Relaxed surfaces of CsTi2W5N28Si14 (Pm)

Miller indices refer to the conventional cell with roughly a = 7.7 Å, b = 13.1 Å, c = 7.7 Å, beta = 120.0°. A slab's termination, or an adsorbate's site, needn't be the most stable one. Unless it was free, the lattice is the bulk crystal's, which may come from another functional.

A (010) slab (2 Cs, 56 N, 28 Si, 4 Ti and 10 W atoms), relaxed in r2SCAN:
100
Lattice="7.6792 0 0 0.022 13.3022 0 0 0 29.3673" pbc="T T F"
Cs 3.27 8.169 8.484
N 6.038 0.318 11.2
N 1.103 1.27 11.192
N 3.851 2.219 11.206
N 6.586 3.175 11.195
N 1.656 4.128 11.201
N 4.39 5.083 11.205
N 7.141 6.03 11.202
N 2.214 6.984 11.215
N 4.933 7.925 11.203
N 0.019 8.866 11.212
N 2.759 9.804 11.203
N 5.501 10.764 11.195
N 0.567 11.718 11.207
N 3.315 12.665 11.194
Si 4.398 0.633 11.72
Si 7.135 1.586 11.734
Si 2.202 2.532 11.694
Si 4.944 3.488 11.721
Si 7.683 4.433 11.698
Si 5.496 6.335 11.746
Si 6.05 9.189 11.723
Si 1.107 10.144 11.748
Si 3.857 11.09 11.711
Si 6.601 12.045 11.726
Si 1.668 12.992 11.717
Si 2.75 5.385 11.752
Si 0.56 7.285 11.759
Si 3.302 8.237 11.835
N 4.398 0.604 13.445
N 7.138 1.588 13.442
N 2.206 2.536 13.422
N 4.926 3.522 13.443
N 7.678 4.43 13.428
N 6.051 9.178 13.442
N 3.846 11.063 13.436
N 1.691 12.982 13.438
N 2.72 5.397 13.47
N 5.512 6.343 13.457
N 0.575 7.263 13.473
N 3.305 8.234 13.509
N 1.104 10.156 13.46
N 6.568 12.032 13.451
Ti 0.038 0.019 14.656
W 2.761 0.94 14.671
Ti 5.495 1.95 14.654
W 0.566 2.844 14.663
W 3.275 3.809 14.681
W 6.042 4.757 14.682
W 1.073 5.666 14.692
Ti 3.888 6.67 14.711
W 6.612 7.591 14.697
Ti 1.666 8.601 14.713
W 4.416 9.495 14.704
W 7.126 10.46 14.687
W 2.213 11.408 14.685
W 4.924 12.318 14.675
N 4.404 0.612 15.895
N 7.134 1.582 15.858
N 2.2 2.527 15.926
N 4.932 3.505 15.908
N 7.675 4.412 15.932
N 2.717 5.38 15.917
N 5.519 6.331 15.929
N 0.57 7.255 15.922
N 3.309 8.239 15.925
N 6.057 9.187 15.946
N 1.098 10.173 15.925
N 3.849 11.081 15.939
N 6.571 12.048 15.897
N 1.684 12.994 15.911
Si 7.131 1.586 17.532
Si 4.388 0.634 17.609
Si 2.199 2.538 17.644
Si 4.936 3.493 17.62
Si 2.75 5.394 17.642
Si 5.497 6.341 17.65
Si 0.57 7.284 17.648
Si 3.307 8.237 17.634
Si 1.115 10.139 17.646
Si 6.601 12.037 17.615
Si 1.667 12.986 17.622
Si 7.686 4.439 17.656
Si 6.052 9.183 17.673
Si 3.855 11.085 17.669
N 6.043 0.333 18.152
N 1.082 1.274 18.164
N 3.847 2.215 18.155
N 6.587 3.153 18.164
N 1.65 4.113 18.173
N 4.395 5.067 18.16
N 7.144 6.014 18.174
N 2.21 6.969 18.168
N 4.954 7.921 18.175
N 0.023 8.87 18.162
N 2.757 9.826 18.172
N 5.507 10.779 18.166
N 0.562 11.735 18.162
N 3.313 12.681 18.165
Cs 7.099 1.518 20.883

A (010) slab with O added as an adsorbate (2 Cs, 56 N, 1 O, 28 Si, 4 Ti and 10 W atoms), relaxed in r2SCAN with the first 57 atoms held:
101
Lattice="7.6792 0 0 0.022 13.3022 0 0 0 29.3673" pbc="T T F"
Cs 3.27 8.169 7.234
N 6.038 0.318 9.95
N 1.103 1.27 9.942
N 6.586 3.175 9.945
N 5.501 10.764 9.945
N 3.315 12.665 9.944
N 3.851 2.219 9.956
N 1.656 4.128 9.951
N 4.39 5.083 9.955
N 7.141 6.03 9.952
N 2.214 6.984 9.965
N 4.933 7.925 9.953
N 0.019 8.866 9.962
N 2.759 9.804 9.953
N 0.567 11.718 9.957
Si 2.202 2.532 10.444
Si 7.683 4.433 10.448
Si 4.398 0.633 10.47
Si 7.135 1.586 10.484
Si 4.944 3.488 10.471
Si 2.75 5.385 10.502
Si 5.496 6.335 10.496
Si 0.56 7.285 10.509
Si 6.05 9.189 10.473
Si 1.107 10.144 10.498
Si 3.857 11.09 10.461
Si 6.601 12.045 10.476
Si 1.668 12.992 10.467
Si 3.302 8.237 10.585
N 4.398 0.604 12.195
N 7.138 1.588 12.192
N 2.206 2.536 12.172
N 4.926 3.522 12.193
N 7.678 4.43 12.178
N 2.72 5.397 12.22
N 5.512 6.343 12.207
N 0.575 7.263 12.223
N 6.051 9.178 12.192
N 1.104 10.156 12.21
N 3.846 11.063 12.186
N 6.568 12.032 12.201
N 1.691 12.982 12.188
N 3.305 8.234 12.259
Ti 0.038 0.019 13.406
W 2.761 0.94 13.421
Ti 5.495 1.95 13.404
W 0.566 2.844 13.413
W 3.275 3.809 13.431
W 6.042 4.757 13.432
W 1.073 5.666 13.442
W 6.612 7.591 13.447
W 7.126 10.46 13.437
W 2.213 11.408 13.435
W 4.924 12.318 13.425
Ti 3.888 6.67 13.461
Ti 1.666 8.601 13.463
W 4.416 9.495 13.454
N 3.835 11.059 14.547
N 4.391 0.609 14.646
N 7.134 1.586 14.619
N 4.925 3.519 14.647
N 6.576 12.033 14.64
N 2.199 2.528 14.666
N 7.677 4.416 14.675
N 2.719 5.385 14.655
N 5.526 6.339 14.674
N 0.572 7.26 14.663
N 3.307 8.245 14.673
N 6.059 9.181 14.685
N 1.095 10.173 14.669
N 1.689 12.99 14.655
Si 7.132 1.574 16.345
Si 4.379 0.594 16.391
Si 2.199 2.524 16.409
Si 4.938 3.481 16.383
Si 7.684 4.43 16.421
Si 2.75 5.397 16.395
Si 5.496 6.347 16.41
Si 0.572 7.293 16.404
Si 3.309 8.283 16.406
Si 6.037 9.212 16.425
Si 1.15 10.154 16.409
Si 6.575 12.027 16.371
Si 1.694 12.969 16.398
N 6.035 0.312 16.88
N 1.094 1.262 16.875
N 3.848 2.209 16.868
N 6.583 3.16 16.88
N 1.655 4.117 16.893
N 4.396 5.072 16.887
N 7.146 6.021 16.906
N 2.215 6.978 16.893
N 4.956 7.932 16.914
N 0.021 8.88 16.891
N 0.558 11.728 16.896
N 2.752 9.826 16.975
N 5.531 10.774 16.961
N 3.307 12.677 16.956
Si 3.856 11.096 17.624
O 3.973 11.096 19.178
Cs 6.559 11.001 20.016
